Relaxed crystal structures

Rb2SeBr2F4 (I4/mmm), relaxed in r2SCAN+rVV10:
{"group": "I4/mmm", "cell": {"a": 7.099, "c": 8.923}, "sites": [["Rb", "4d", 0, 0.5, 0.25], ["Se", "2a", 0, 0, 0], ["Br", "4e", 0, 0, 0.2954], ["F", "8i", 0.2709, 0, 0]]}

Rb2CrF6 (P63mc), relaxed in r2SCAN+rVV10:
{"group": "P6_3mc", "cell": {"a": 5.863, "c": 9.44}, "sites": [["Cr", "2b", "1/3", "2/3", 0.25], ["Rb", "2b", "1/3", "2/3", 0.8661], ["Rb", "2a", 0, 0, 0.5942], ["F", "6c", 0.1832, 0.8168, 0.3564], ["F", "6c", 0.4787, 0.5213, 0.1355]]}

RbCuCrF6 (Pnma), relaxed in r2SCAN+rVV10:
{"group": "Pnma", "cell": {"a": 6.75, "b": 7.279, "c": 9.985}, "sites": [["Rb", "4c", 1.0137, 0.25, 0.6214], ["Cu", "4c", 0.1856, 0.25, 0.2604], ["Cr", "4a", 0, 0, 0], ["F", "8d", 0.1256, -0.0006, 0.1698], ["F", "8d", 0.7565, 0.0658, 0.0797], ["F", "4c", 0.928, 0.25, 0.3301], ["F", "4c", 1.0811, 0.25, 0.9729]]}

Rb3Mo7S14F3 (P-6), relaxed in r2SCAN+rVV10:
{"group": "P-6", "cell": {"a": 8.339, "c": 9.512}, "sites": [["Mo", "1a", 0, 0, 0], ["Mo", "3j", 0.1422, 0.4292, 0], ["Mo", "3j", 0.7143, 0.1435, 0], ["S", "2h", "1/3", "2/3", 0.165], ["S", "6l", 0.1898, 0.2382, 0.1634], ["S", "6l", 0.4765, 0.0955, 0.165], ["Rb", "3k", 0.6611, 0.003, 0.5], ["F", "3k", 0.3246, -0.0045, 0.5]]}

Rb3Mo7S14F3 (R3), no spin, relaxed in r2SCAN+rVV10:
{"group": "R3", "cell": {"a": 8.339, "c": 28.504}, "sites": [["Mo", "3a", 0, 0, 0], ["Mo", "9b", 0.1417, 0.4277, 0], ["Mo", "9b", 0.7141, 0.1433, 0], ["S", "3a", "1/3", "2/3", 0.0543], ["S", "3a", "1/3", "2/3", -0.0543], ["S", "9b", 0.191, 0.2386, 0.0548], ["S", "9b", 0.1909, 0.2385, -0.0549], ["S", "9b", 0.4763, 0.0954, 0.055], ["S", "9b", 0.4761, 0.0952, -0.0549], ["Rb", "3a", 0, 0, 0.162], ["Rb", "3a", "1/3", "2/3", 0.1712], ["Rb", "3a", "2/3", "1/3", 0.1671], ["F", "9b", 0.3327, 0.0002, 0.1668]]}

Rb3Mo7S14F3 (P-1), relaxed in r2SCAN+rVV10:
{"group": "P-1", "cell": {"a": 8.362, "b": 8.362, "c": 18.521, "alpha": 89.22, "beta": 88.51, "gamma": 120}, "sites": [["Mo", "2i", 0.7783, 0.9658, 0.3312], ["Mo", "2i", 0.0642, 0.8234, 0.3316], ["Mo", "2i", 0.3501, 0.6799, 0.3315], ["Mo", "2i", 0.6352, 0.5368, 0.3316], ["Mo", "2i", 0.9206, 0.3938, 0.3316], ["Mo", "2i", 0.2071, 0.2514, 0.3316], ["Mo", "2i", 0.4925, 0.1087, 0.3316], ["S", "2i", 0.9777, 0.2113, 0.2471], ["S", "2i", 0.2627, 0.0677, 0.2472], ["S", "2i", 0.5478, 0.9247, 0.2469], ["S", "2i", 0.8343, 0.7812, 0.2471], ["S", "2i", 0.1194, 0.6388, 0.2481], ["S", "2i", 0.4054, 0.496, 0.2471], ["S", "2i", 0.6914, 0.3533, 0.2472], ["S", "2i", 0.9603, 0.1967, 0.4157], ["S", "2i", 0.2464, 0.0544, 0.416], ["S", "2i", 0.5324, 0.9115, 0.4156], ["S", "2i", 0.8176, 0.7688, 0.4157], ["S", "2i", 0.1035, 0.6257, 0.4159], ["S", "2i", 0.3892, 0.4828, 0.4159], ["S", "2i", 0.6746, 0.3399, 0.416], ["Rb", "2i", 0.8259, 0.9922, 0.0756], ["Rb", "2i", 0.1635, 0.6638, 0.0678], ["Rb", "2i", 0.4893, 0.3268, 0.0755], ["F", "2i", 0.1587, 0.9928, 0.0699], ["F", "2i", 0.8273, 0.3284, 0.0766], ["F", "2i", 0.4938, 0.6619, 0.0698]]}

Rb3Mo7S14F3 (P-1), relaxed in r2SCAN:
{"group": "P-1", "cell": {"a": 8.395, "b": 8.395, "c": 19.323, "alpha": 89.14, "beta": 88.27, "gamma": 120}, "sites": [["Mo", "2i", 0.7814, 0.968, 0.3313], ["Mo", "2i", 0.0672, 0.8255, 0.3315], ["Mo", "2i", 0.3531, 0.6821, 0.3315], ["Mo", "2i", 0.6384, 0.5392, 0.3315], ["Mo", "2i", 0.9239, 0.3962, 0.3315], ["Mo", "2i", 0.2101, 0.2537, 0.3316], ["Mo", "2i", 0.4956, 0.1109, 0.3315], ["S", "2i", 0.9815, 0.2138, 0.2508], ["S", "2i", 0.267, 0.0709, 0.2508], ["S", "2i", 0.5524, 0.9278, 0.2507], ["S", "2i", 0.8384, 0.7847, 0.2508], ["S", "2i", 0.124, 0.642, 0.2513], ["S", "2i", 0.4098, 0.4991, 0.2508], ["S", "2i", 0.6954, 0.3563, 0.2508], ["S", "2i", 0.9624, 0.1984, 0.4121], ["S", "2i", 0.2483, 0.0558, 0.4122], ["S", "2i", 0.5341, 0.9129, 0.412], ["S", "2i", 0.8197, 0.7702, 0.412], ["S", "2i", 0.1054, 0.6271, 0.4121], ["S", "2i", 0.3911, 0.4843, 0.4122], ["S", "2i", 0.6768, 0.3414, 0.4122], ["Rb", "2i", 0.825, 0.9922, 0.0728], ["Rb", "2i", 0.1603, 0.6617, 0.0685], ["Rb", "2i", 0.49, 0.3264, 0.0726], ["F", "2i", 0.1585, 0.9932, 0.0672], ["F", "2i", 0.8256, 0.3272, 0.0707], ["F", "2i", 0.4924, 0.6609, 0.0671]]}

Rb3Mo7S14Cl3 (P1), relaxed in r2SCAN+rVV10:
{"group": "P1", "cell": {"a": 6.352, "b": 19.275, "c": 9.912, "alpha": 78.97, "beta": 89.92, "gamma": 94.5}, "sites": [["Mo", "1a", 0, 0, 0], ["Mo", "1a", 0.4996, 0.0004, -0.0024], ["Mo", "1a", 0.2851, 0.1439, -0.0099], ["Mo", "1a", 0.7849, 0.1438, -0.01], ["Mo", "1a", 0.0705, 0.2869, -0.0152], ["Mo", "1a", 0.5704, 0.2876, -0.018], ["Mo", "1a", 0.3576, 0.43, -0.015], ["Mo", "1a", 0.8562, 0.4303, -0.0161], ["Mo", "1a", 0.1412, 0.5722, -0.0087], ["Mo", "1a", 0.6422, 0.5725, -0.009], ["Mo", "1a", 0.4288, 0.7142, -0.0009], ["Mo", "1a", 0.9281, 0.7145, -0.0008], ["Mo", "1a", 0.2126, 0.8571, 0.0025], ["Mo", "1a", 0.7139, 0.8569, 0.0032], ["S", "1a", 0.0198, 0.0826, 0.1533], ["S", "1a", 0.5198, 0.0824, 0.1522], ["S", "1a", 0.3064, 0.2254, 0.1451], ["S", "1a", 0.8034, 0.2253, 0.1449], ["S", "1a", 0.0906, 0.3664, 0.1437], ["S", "1a", 0.5917, 0.3663, 0.143], ["S", "1a", 0.3753, 0.5073, 0.1487], ["S", "1a", 0.875, 0.5072, 0.1486], ["S", "1a", 0.1624, 0.649, 0.1566], ["S", "1a", 0.6622, 0.6491, 0.157], ["S", "1a", 0.4465, 0.7927, 0.1616], ["S", "1a", 0.9476, 0.7927, 0.1623], ["S", "1a", 0.2357, 0.9378, 0.1607], ["S", "1a", 0.7332, 0.9379, 0.1608], ["S", "1a", 0.027, 0.1092, 0.8338], ["S", "1a", 0.5269, 0.1097, 0.8325], ["S", "1a", 0.3115, 0.2537, 0.825], ["S", "1a", 0.8128, 0.2537, 0.8251], ["S", "1a", 0.0997, 0.3984, 0.8246], ["S", "1a", 0.5995, 0.3991, 0.8229], ["S", "1a", 0.3846, 0.5425, 0.829], ["S", "1a", 0.884, 0.5429, 0.8282], ["S", "1a", 0.1712, 0.685, 0.8369], ["S", "1a", 0.6721, 0.6851, 0.8366], ["S", "1a", 0.4561, 0.8261, 0.8425], ["S", "1a", 0.9553, 0.8261, 0.8423], ["S", "1a", 0.2409, 0.9672, 0.8405], ["S", "1a", 0.743, 0.967, 0.841], ["Rb", "1a", 0.0175, 0.0095, 0.5077], ["Rb", "1a", 0.5284, 0.1797, 0.4776], ["Rb", "1a", 0.0293, 0.3439, 0.5018], ["Rb", "1a", 0.533, 0.5122, 0.4899], ["Rb", "1a", 0.0117, 0.677, 0.4938], ["Rb", "1a", 0.5175, 0.8447, 0.4862], ["Cl", "1a", 0.5172, 0.009, 0.5088], ["Cl", "1a", 0.0288, 0.18, 0.4747], ["Cl", "1a", 0.5286, 0.3447, 0.4984], ["Cl", "1a", 0.0341, 0.5117, 0.4913], ["Cl", "1a", 0.5105, 0.6769, 0.4986], ["Cl", "1a", 0.0178, 0.8449, 0.4839]]}

Rb3Mo7S14Cl3 (P1), relaxed in r2SCAN+rVV10:
{"group": "P1", "cell": {"a": 8.421, "b": 14.486, "c": 9.9, "alpha": 82.28, "beta": 83.78, "gamma": 89.97}, "sites": [["Mo", "1a", 0, 0, 0], ["Mo", "1a", 0.6424, 0.0716, -0.0004], ["Mo", "1a", 0.2849, 0.1429, -0.0008], ["Mo", "1a", 0.9272, 0.2141, 0.0002], ["Mo", "1a", 0.5698, 0.2854, 0.001], ["Mo", "1a", 0.2133, 0.3575, -0.0012], ["Mo", "1a", 0.8561, 0.4289, -0.0012], ["Mo", "1a", 0.4985, 0.4999, 0.0006], ["Mo", "1a", 0.142, 0.571, 0.0009], ["Mo", "1a", 0.7864, 0.6429, -0.0012], ["Mo", "1a", 0.4292, 0.7146, -0.001], ["Mo", "1a", 0.0715, 0.7857, 0.0005], ["Mo", "1a", 0.7146, 0.8568, -0.0001], ["Mo", "1a", 0.3578, 0.9283, -0.0001], ["S", "1a", 0.0506, 0.1046, 0.1593], ["S", "1a", 0.6931, 0.1757, 0.1604], ["S", "1a", 0.3348, 0.2475, 0.159], ["S", "1a", 0.9786, 0.3191, 0.1587], ["S", "1a", 0.6218, 0.3903, 0.1598], ["S", "1a", 0.2644, 0.4611, 0.1599], ["S", "1a", 0.9074, 0.5328, 0.159], ["S", "1a", 0.552, 0.6048, 0.1584], ["S", "1a", 0.195, 0.6758, 0.1594], ["S", "1a", 0.8373, 0.7468, 0.1595], ["S", "1a", 0.4806, 0.8184, 0.1593], ["S", "1a", 0.1236, 0.8903, 0.1599], ["S", "1a", 0.7654, 0.9617, 0.1591], ["S", "1a", 0.4079, 0.033, 0.1598], ["S", "1a", 0.091, 0.1339, 0.8398], ["S", "1a", 0.7334, 0.2055, 0.8407], ["S", "1a", 0.3766, 0.2766, 0.8398], ["S", "1a", 0.0188, 0.348, 0.8398], ["S", "1a", 0.6611, 0.4193, 0.8409], ["S", "1a", 0.3054, 0.4913, 0.8405], ["S", "1a", 0.9495, 0.5623, 0.8398], ["S", "1a", 0.5917, 0.6334, 0.84], ["S", "1a", 0.2342, 0.7048, 0.841], ["S", "1a", 0.8787, 0.7767, 0.8402], ["S", "1a", 0.5218, 0.8482, 0.8395], ["S", "1a", 0.1637, 0.9193, 0.8408], ["S", "1a", 0.8062, 0.9908, 0.8398], ["S", "1a", 0.4488, 0.0622, 0.8402], ["Rb", "1a", 0.1156, 0.0066, 0.4978], ["Rb", "1a", 0.6156, 0.0066, 0.4998], ["Rb", "1a", 0.1197, 0.3393, 0.4868], ["Rb", "1a", 0.6167, 0.3372, 0.5183], ["Rb", "1a", 0.1133, 0.6728, 0.5132], ["Rb", "1a", 0.6155, 0.6748, 0.4828], ["Cl", "1a", 0.367, 0.1716, 0.5091], ["Cl", "1a", 0.8684, 0.1725, 0.495], ["Cl", "1a", 0.3686, 0.5068, 0.4826], ["Cl", "1a", 0.8652, 0.5051, 0.5172], ["Cl", "1a", 0.3621, 0.8396, 0.5138], ["Cl", "1a", 0.8657, 0.8416, 0.4812]]}

Rb3Mo7S14F3 (C2/m), relaxed in r2SCAN+rVV10:
{"group": "C2/m", "cell": {"a": 5.488, "b": 22.187, "c": 18.384, "beta": 95.26}, "sites": [["Mo", "4i", 0.7808, 0, 0.3304], ["Mo", "8j", 0.7812, 0.1428, 0.3298], ["Mo", "8j", 0.7813, 0.2857, 0.3295], ["Mo", "8j", 0.781, 0.4286, 0.3301], ["S", "4i", 0.0867, 0, 0.2455], ["S", "8j", 0.0894, 0.1427, 0.2449], ["S", "8j", 0.0886, 0.2858, 0.2443], ["S", "8j", 0.0879, 0.4289, 0.245], ["S", "4i", 0.1406, 0, 0.4153], ["S", "8j", 0.1406, 0.1431, 0.4149], ["S", "8j", 0.1406, 0.2856, 0.4146], ["S", "8j", 0.1405, 0.4284, 0.4152], ["Rb", "4i", 0.277, 0, 0.075], ["Rb", "8j", 0.7714, 0.1251, 0.0737], ["F", "4i", 0.7755, 0, 0.0752], ["F", "8j", 0.2721, 0.1229, 0.0723]]}
